Relaxed structures from a DFT study of P on Si's site next to a vacancy of O in SiO2 (P3221)

They can include metastable forms and reference structures, such as a clean host or a free molecule. Learned potentials proposed many of the starting structures, and made any amorphous part.

A periodic cell (O95PSi47, charge -1), relaxed in DD-r2SCAN (41.7% exact exchange):
143
Lattice="-12.2604 4.2471 0 -2.4521 -12.7414 0 7.3562 4.2471 10.7833" pbc="T T T"
Si -10.978 -1.999 0.047
Si -5.975 -1.887 0.013
Si -8.503 2.189 0.009
Si -6.043 -10.487 0.064
Si -3.414 -6.193 0.253
O -12.011 -6.034 0.549
O -7.072 -6.077 0.581
O -7.062 2.484 0.63
O -4.607 -10.221 0.709
O -9.541 -1.722 0.693
O -4.6 -1.563 0.746
O -11.982 2.334 0.706
O -9.548 -6.756 1.025
O -2.213 -2.402 1.125
O -7.048 -2.303 1.112
O -9.51 1.677 1.148
O -2.174 -10.972 1.161
O -4.609 -6.696 1.203
O -2.121 -5.923 1.17
O -11.971 -2.527 1.163
O -4.602 1.847 1.233
Si -10.967 -6.45 1.692
Si -3.601 -10.744 1.839
Si -6.082 -6.482 1.768
Si -8.479 -2.181 1.797
Si -3.62 -2.187 1.842
Si -6.073 2.052 1.805
Si -10.93 1.946 1.852
Si -0.981 -6.613 2.138
O -1.61 -8.086 2.415
O -11.458 -7.776 2.43
O -8.847 -3.618 2.388
O -4.236 -3.537 2.436
O -1.674 0.614 2.446
O -6.597 0.683 2.424
O -6.58 -7.838 2.458
O 0.884 -3.597 2.707
O -10.82 -5.282 2.766
O -6.1 -5.305 2.852
O 1.438 -1.061 2.857
O -6.041 3.185 2.932
O -3.525 -9.683 3.034
O -8.421 -1.08 2.964
O -3.464 -1.167 3.06
O -0.578 -5.984 3.531
Si -9.89 -4.183 3.473
Si -2.549 -8.55 3.618
Si -7.509 -8.483 3.59
Si -5.182 -4.201 3.552
Si -7.475 0.045 3.596
Si -9.915 4.294 3.555
Si -2.493 -0.051 3.651
O -10.75 -2.976 3.976
O -3.399 -7.327 4.201
O 1.409 1.14 4.246
O -8.388 -7.349 4.277
O -6.106 -3.112 4.263
O -8.356 1.165 4.307
P 0.915 -3.713 4.352
O -3.392 1.044 4.385
O -9.102 -4.883 4.679
O -4.285 -4.911 4.661
O -0.634 -3.282 4.699
O -1.469 -0.734 4.668
O -6.47 -0.576 4.664
O -4.131 3.541 4.677
O -8.98 3.654 4.681
O -1.684 -9.159 4.818
Si 0.795 -6.003 4.764
Si -3.741 -6.25 5.332
Si -8.569 -6.206 5.379
Si -6.236 -1.979 5.396
Si -3.591 2.241 5.424
Si 1.28 2.206 5.433
Si -8.487 2.321 5.407
Si -1.047 -1.988 5.571
O 2.256 -5.821 5.922
O -0.098 -6.578 6.002
O -7.035 2.571 6.039
O -7.182 -5.913 6.11
O -2.183 2.579 6.096
O -4.85 -1.875 6.182
O 2.678 2.42 6.16
O -4.831 -6.902 6.309
O -2.527 -5.829 6.255
O -7.465 -2.271 6.356
O 0.217 -1.53 6.446
O -2.29 -2.401 6.488
O 0.231 1.679 6.516
O -7.119 6.014 6.506
O 2.794 -2.279 6.619
O -4.622 1.787 6.562
Si -1.268 -6.407 7.036
Si -8.928 -1.98 7.003
Si -6.136 -6.542 7.14
Si -3.699 -2.243 7.219
Si -6.074 2.018 7.194
Si -1.171 2.011 7.194
Si 3.757 1.994 7.256
Si 1.386 -2.143 7.357
O -1.67 -7.805 7.732
O 3.024 -7.607 7.817
O -6.635 0.656 7.797
O -1.751 0.665 7.816
O -4.219 4.859 7.824
O -4.083 -3.611 7.944
O 0.911 -3.573 7.883
O 3.35 0.625 7.973
O -0.911 -5.398 8.227
O 3.582 -5.106 8.183
O -5.864 -5.473 8.292
O -3.595 -1.088 8.324
O -0.99 3.108 8.339
O -5.997 3.08 8.389
O 3.884 3.14 8.361
O 1.588 -1.172 8.615
Si -0.057 -4.269 8.945
Si -7.577 0.03 8.94
Si -0.067 4.279 8.914
Si 2.334 -8.433 8.988
Si -5.031 -4.323 9.01
Si -2.632 0.005 8.975
Si -5.082 4.225 9.015
Si 2.513 -0.004 9.185
O -1.043 -3.167 9.56
O -1.017 5.352 9.624
O -6.035 -3.291 9.685
O -3.504 1.128 9.689
O -6.01 5.348 9.664
O 1.383 -7.442 9.805
O 1.571 1.136 9.789
O 4.097 -3.036 9.859
O -6.666 -0.831 9.932
O -1.649 -0.675 10.038
O 5.818 3.621 10.031
O 0.922 3.666 10.009
O 0.809 -4.907 10.13
O -4.133 3.604 10.145
O -4.131 -4.942 10.171
O 3.491 -0.571 10.322
Si -6.111 -2.082 10.73
Si -1.147 -2.042 10.693
Si 6.203 2.248 10.78

A periodic cell (O95PSi47, charge +1), relaxed in r2SCAN:
143
Lattice="-12.2978 4.2601 0 -2.4596 -12.7802 0 7.3787 4.2601 10.8319" pbc="T T T"
Si -10.969 -1.964 0.009
Si -6.032 -2.046 0.021
Si -1.145 -2.014 0.019
Si -8.534 2.24 0.016
Si -3.522 -6.369 0.106
O -4.691 -10.231 0.618
O -12.211 -5.883 0.566
O -9.505 -1.76 0.645
O -7.173 -6.088 0.696
O -4.592 -1.706 0.661
O -11.985 2.496 0.668
O -7.092 2.522 0.67
O -2.179 -5.877 0.841
O -2.229 -10.908 0.919
O -9.738 -6.673 1.041
O -4.65 1.733 1.147
O -4.666 -6.782 1.158
O -11.996 -2.455 1.16
O -7.048 -2.508 1.191
O -2.144 -2.522 1.178
O -9.533 1.727 1.173
Si -3.67 -10.739 1.737
Si -6.116 -6.553 1.824
Si -11.139 -6.42 1.766
Si -8.515 -2.276 1.814
Si -3.601 -2.252 1.812
Si -10.982 1.978 1.829
Si -6.094 1.978 1.821
Si -1.112 -6.478 1.896
O -1.639 -7.908 2.439
O -11.65 -7.796 2.414
O -9.06 -3.663 2.436
O -4.159 -3.638 2.416
O -6.619 0.59 2.449
O -1.636 0.632 2.38
O -6.591 -7.942 2.49
O 0.786 -3.66 2.475
O -3.484 -9.668 2.908
O -11.059 -5.27 2.887
O -6.026 -5.412 2.962
O -8.469 -1.181 3.001
O 1.414 -1.17 3
O -3.51 -1.135 2.975
O -6.015 3.08 2.999
O -0.996 -5.461 3.133
Si -7.554 -8.544 3.639
Si -2.577 -8.527 3.604
Si -5.076 -4.269 3.586
Si -10.036 -4.218 3.596
Si -7.538 -0.026 3.628
Si -2.578 0.032 3.572
Si -9.965 4.245 3.644
Si -0.106 -4.24 3.692
O -8.506 -7.388 4.235
O -3.544 -7.406 4.238
O -6.002 -3.125 4.242
O -3.515 1.19 4.191
O -1.092 -3.099 4.263
O -10.875 -3.021 4.275
O -8.477 1.112 4.274
O 1.378 1.078 4.341
O -4.122 -4.888 4.734
O -1.644 -0.565 4.744
O -8.939 3.624 4.742
O -1.657 -9.17 4.76
O -9.159 -4.921 4.752
O -6.603 -0.631 4.802
O -4.203 3.634 4.844
O 0.852 -4.786 4.875
Si -8.576 -6.274 5.404
Si -3.619 -6.27 5.39
Si -6.069 -2.022 5.414
Si -1.154 -1.954 5.4
Si -8.516 2.219 5.449
Si -3.616 2.247 5.414
Si 1.339 -6.203 5.481
Si 1.313 2.246 5.454
O -7.111 -5.997 6.027
O -2.162 -6.045 6.036
O 0.309 -1.726 6.022
O -2.147 2.521 6.018
O -4.62 -1.762 6.069
O 2.775 2.502 6.081
O -9.519 -1.718 6.188
O -7.08 2.298 6.188
O -4.641 -6.734 6.555
O 0.304 -6.743 6.599
O -7.056 -2.561 6.581
O 2.732 -2.489 6.592
O -2.145 -2.43 6.587
O -4.573 1.666 6.589
O 0.306 1.79 6.629
O -7.076 5.986 6.595
Si -6.103 -6.494 7.188
Si -1.173 -6.536 7.213
Si 1.26 -2.265 7.205
Si -3.603 -2.229 7.229
Si -1.178 2.023 7.209
Si 3.764 1.962 7.241
Si -8.49 -2.325 7.27
Si -5.997 1.888 7.314
O -1.682 -7.929 7.845
O 0.717 -3.648 7.834
O -1.728 0.636 7.818
O 3.227 0.567 7.842
O -9.048 -3.706 7.876
O -4.103 -3.622 7.885
O -4.153 4.91 7.852
O -6.366 0.493 8.106
O -6.028 -5.353 8.35
O -1.159 -5.41 8.375
O 1.302 -1.16 8.38
O -3.576 -1.13 8.418
O -5.934 3.061 8.421
O -1.147 3.132 8.381
O 3.837 3.056 8.43
O 4.015 -5.545 8.518
Si 2.301 -8.56 9.048
Si -5.037 -4.28 9.008
Si -0.222 -4.258 9.001
Si 2.35 -0.115 9.015
Si -2.619 0.033 9.015
Si -0.15 4.23 9.015
Si -5.046 4.265 9.033
Si -7.274 -0.246 9.207
O 1.366 -7.391 9.65
O -1.154 -3.112 9.649
O -5.978 -3.071 9.667
O -3.562 1.157 9.687
O -6.002 5.393 9.678
O -1.048 5.391 9.684
O 1.504 0.997 9.807
O 3.362 -0.927 9.979
O 4.238 -3.477 10.13
O -1.64 -0.571 10.148
O 0.796 3.543 10.127
O -4.173 -4.896 10.209
O 0.714 -4.886 10.161
O 5.709 3.64 10.223
O -4.08 3.687 10.193
P -6.171 -1.883 10.647
Si 1.238 -6.266 10.8
Si -1.219 -1.983 10.802

A periodic cell (O95PSi47, net moment 1 μB), relaxed in r2SCAN:
143
Lattice="-12.2978 4.2601 0 -2.4596 -12.7802 0 7.3787 4.2601 10.8319" pbc="T T T"
Si -6.034 -10.5 0.015
P -13.748 -6.528 0.041
Si -6.071 -2.001 0.002
Si -8.515 2.29 0
O -4.568 -10.245 0.628
O -9.537 -1.776 0.639
O -4.613 -1.744 0.641
O -11.976 2.508 0.648
O -7.052 2.523 0.636
O -2.191 -6.03 0.664
O -12.387 -6.155 0.805
O -7.22 -6.057 0.764
O -9.785 -6.728 1.013
O -4.691 -6.756 1.121
O -12.014 -2.502 1.141
O -2.144 -2.508 1.134
O -7.074 -2.517 1.161
O -9.509 1.792 1.173
O -4.589 1.775 1.174
Si -3.501 -10.66 1.801
Si -11.165 -6.548 1.813
Si -6.113 -6.53 1.84
Si -1.166 -6.525 1.81
Si -8.535 -2.281 1.802
Si -3.588 -2.233 1.792
Si -10.974 1.996 1.812
Si -6.056 2.003 1.803
O -9.082 -3.661 2.435
O -4.118 -3.608 2.446
O -11.482 0.592 2.421
O -6.598 0.617 2.431
O -1.57 0.684 2.401
O -11.499 -7.948 2.531
O -6.57 -7.919 2.516
O -1.684 -7.899 2.468
O -11.017 -5.378 2.915
O -3.466 -1.09 2.925
O -3.66 -9.572 3.029
O -5.98 -5.395 2.982
O -1.082 -5.397 2.963
O -8.452 -1.164 2.969
O 1.374 -1.174 3.008
O -6.007 3.107 2.982
Si -7.538 -8.537 3.65
Si -2.636 -8.485 3.637
Si -10.047 -4.269 3.58
Si -0.136 -4.255 3.59
Si -5.055 -4.232 3.604
Si -7.524 -0.007 3.601
Si -2.517 0.058 3.553
Si -9.988 4.214 3.685
O -10.968 -3.113 4.226
O -6.012 -3.091 4.22
O -1.056 -3.082 4.2
O -8.476 1.123 4.248
O -3.48 1.173 4.219
O -8.485 -7.384 4.261
O -3.519 -7.3 4.275
O 1.376 1.119 4.296
O -9.127 -4.903 4.748
O -1.591 -0.568 4.725
O -1.693 -9.14 4.777
O 0.778 -4.868 4.774
O -4.118 -4.808 4.788
O -6.584 -0.601 4.777
O -4.19 3.624 4.845
O -9.056 3.597 4.851
Si -8.557 -6.255 5.415
Si 1.29 -6.263 5.401
Si -3.599 -6.189 5.438
Si -6.067 -1.995 5.404
Si -1.103 -1.962 5.364
Si -3.601 2.241 5.424
Si 1.303 2.271 5.431
Si -8.525 2.196 5.456
O -7.097 -5.986 6.049
O -9.535 -1.784 6.019
O 0.358 -1.763 6.02
O -2.144 -5.963 6.093
O -4.608 -1.777 6.052
O -7.061 2.374 6.106
O -2.151 2.532 6.067
O 2.769 2.526 6.056
O -2.111 -2.449 6.525
O 0.304 -6.756 6.583
O -4.618 -6.698 6.582
O 2.775 -2.571 6.621
O -7.075 -2.515 6.554
O -4.583 1.668 6.581
O 0.314 1.786 6.612
O -7.077 6.026 6.598
Si -6.081 -6.468 7.213
Si -1.15 -6.517 7.24
Si -8.537 -2.28 7.187
Si -3.566 -2.268 7.185
Si 1.306 -2.283 7.221
Si -1.155 2.022 7.23
Si 3.757 2.012 7.228
Si -6.026 1.92 7.263
O -1.687 -7.911 7.85
O -9.061 -3.658 7.839
O -4.007 -3.701 7.794
O -1.684 0.629 7.839
O 3.225 0.622 7.846
O 0.745 -3.651 7.859
O -4.116 4.922 7.862
O -6.499 0.558 8
O 3.823 -5.415 8.345
O -1.076 -5.437 8.438
O -6 -5.331 8.366
O -3.512 -1.171 8.371
O 1.364 -1.154 8.378
O -5.95 3.103 8.363
O -1.105 3.126 8.409
O 3.822 3.119 8.405
Si 2.315 -8.516 9.027
Si -4.988 -4.226 8.966
Si -2.607 0.002 9.003
Si 2.304 -0.008 9.013
Si -5.04 4.264 9.011
Si -0.154 4.269 9.032
Si -0.155 -4.266 9.051
Si -7.529 -0.078 9.074
O -5.805 -2.92 9.482
O 1.402 -7.361 9.679
O 3.853 -3.174 9.702
O -1.102 -3.124 9.679
O -3.557 1.131 9.657
O 1.379 1.135 9.675
O -5.984 5.398 9.659
O -1.074 5.432 9.667
O 0.802 -4.857 10.21
O -4.141 -4.848 10.194
O -1.651 -0.592 10.162
O 3.254 -0.644 10.152
O -4.105 3.647 10.176
O 0.779 3.643 10.194
O 5.735 3.644 10.17
O -6.716 -0.808 10.293
Si -1.242 -1.999 10.829
Si 3.743 -2.022 10.83
Si -3.615 2.254 10.821
Si 6.248 2.261 10.819

A periodic cell (O95PSi47, charge -1), relaxed in r2SCAN:
143
Lattice="-12.2978 4.2601 0 -2.4596 -12.7802 0 7.3787 4.2601 10.8319" pbc="T T T"
Si -11.012 -2.005 0.048
Si -1.153 -1.998 0
Si -5.992 -1.894 0.001
Si -8.516 2.222 0.004
Si -6.05 -10.497 0.055
Si -3.424 -6.191 0.253
O -12.016 -6.047 0.548
O -7.067 -6.079 0.562
O -7.047 2.513 0.603
O -4.586 -10.239 0.681
O -9.545 -1.731 0.667
O -4.58 -1.586 0.706
O -11.987 2.352 0.679
O -9.543 -6.797 1.058
O -7.039 -2.33 1.139
O -2.151 -11.019 1.198
O -4.603 -6.722 1.234
O -2.105 -5.911 1.156
O -11.984 -2.56 1.191
O -2.183 -2.426 1.169
O -9.503 1.7 1.176
O -4.582 1.85 1.254
Si -10.985 -6.494 1.713
Si -3.608 -10.785 1.847
Si -6.099 -6.508 1.779
Si -8.498 -2.206 1.801
Si -3.627 -2.213 1.846
Si -6.078 2.047 1.804
Si -10.954 1.952 1.857
Si -0.986 -6.633 2.152
O -1.64 -8.12 2.405
O -6.61 -7.887 2.447
O -11.491 -7.847 2.423
O -8.873 -3.664 2.379
O -4.246 -3.583 2.434
O -1.695 0.593 2.432
O -6.616 0.651 2.39
O 0.891 -3.639 2.689
O -10.858 -5.339 2.825
O -6.147 -5.337 2.892
O 1.404 -1.072 2.898
O -8.466 -1.1 2.986
O -6.073 3.163 2.971
O -3.565 -9.726 3.067
O -3.517 -1.181 3.08
Si -9.914 -4.209 3.497
Si -2.581 -8.568 3.634
Si -7.546 -8.511 3.608
O -0.611 -6.006 3.569
Si -5.213 -4.213 3.574
Si -7.509 0.05 3.594
Si -9.965 4.31 3.578
Si -2.532 -0.047 3.658
O -10.79 -2.99 3.981
O -3.453 -7.332 4.202
O 1.388 1.176 4.239
O -8.453 -7.362 4.27
O -6.147 -3.091 4.253
O -8.399 1.206 4.272
P 0.922 -3.718 4.362
O -3.446 1.072 4.37
O -9.106 -4.868 4.733
O -4.322 -4.898 4.725
O -0.656 -3.288 4.694
O -1.503 -0.712 4.706
O -6.504 -0.537 4.702
O -4.146 3.594 4.731
O -9.029 3.699 4.742
Si 0.81 -6.022 4.796
O -1.701 -9.149 4.859
Si -3.744 -6.255 5.369
Si -8.578 -6.223 5.407
Si -6.239 -1.96 5.415
Si -8.509 2.335 5.424
Si -3.6 2.26 5.449
Si 1.29 2.236 5.455
Si -1.046 -1.983 5.592
O 2.314 -5.824 5.929
O -7.036 2.583 6.047
O -0.047 -6.624 6.069
O -7.154 -5.949 6.105
O 2.723 2.45 6.149
O -2.162 2.584 6.099
O -2.486 -5.815 6.247
O -4.813 -1.844 6.158
O -4.787 -6.931 6.406
O -7.434 -2.285 6.429
O 0.248 -1.507 6.443
O -2.262 -2.429 6.554
O 0.268 1.686 6.575
O -4.613 1.786 6.616
O -7.102 6.03 6.569
O 2.827 -2.328 6.656
Si -8.931 -1.999 7.041
Si -1.261 -6.442 7.074
Si -6.141 -6.582 7.19
Si -3.705 -2.26 7.245
Si -6.091 2.014 7.229
Si -1.168 2.002 7.23
Si 3.775 1.995 7.285
Si 1.395 -2.167 7.376
O -1.698 -7.861 7.74
O 3.042 -7.67 7.825
O -6.656 0.628 7.815
O -1.759 0.631 7.828
O -4.232 4.834 7.848
O -4.134 -3.654 7.928
O 0.887 -3.615 7.873
O 3.347 0.6 7.974
O -0.937 -5.448 8.309
O 3.582 -5.149 8.261
O -5.932 -5.512 8.376
O -3.628 -1.12 8.39
O -1.027 3.096 8.407
O 3.866 3.134 8.423
O -6.044 3.071 8.452
O 1.583 -1.21 8.664
Si 2.327 -8.459 9.026
Si -5.071 -4.332 9.048
Si -0.074 -4.28 8.984
Si -7.603 0.033 8.992
Si -2.655 0.002 9.016
Si -0.091 4.289 8.956
Si -5.114 4.233 9.062
Si 2.502 -0.007 9.213
O -1.069 -3.153 9.579
O -1.048 5.391 9.649
O -6.077 -3.272 9.712
O -3.546 1.15 9.701
O -6.055 5.38 9.688
O 1.362 -7.432 9.812
O 1.531 1.148 9.786
O 4.085 -3.015 9.879
O -6.673 -0.786 10.025
O -1.665 -0.646 10.116
O 0.914 3.704 10.075
O 5.822 3.657 10.104
O -4.137 -4.915 10.224
O 0.816 -4.875 10.196
O -4.161 3.638 10.224
O 3.487 -0.535 10.384
Si -1.144 -2.036 10.744
Si -6.117 -2.073 10.793
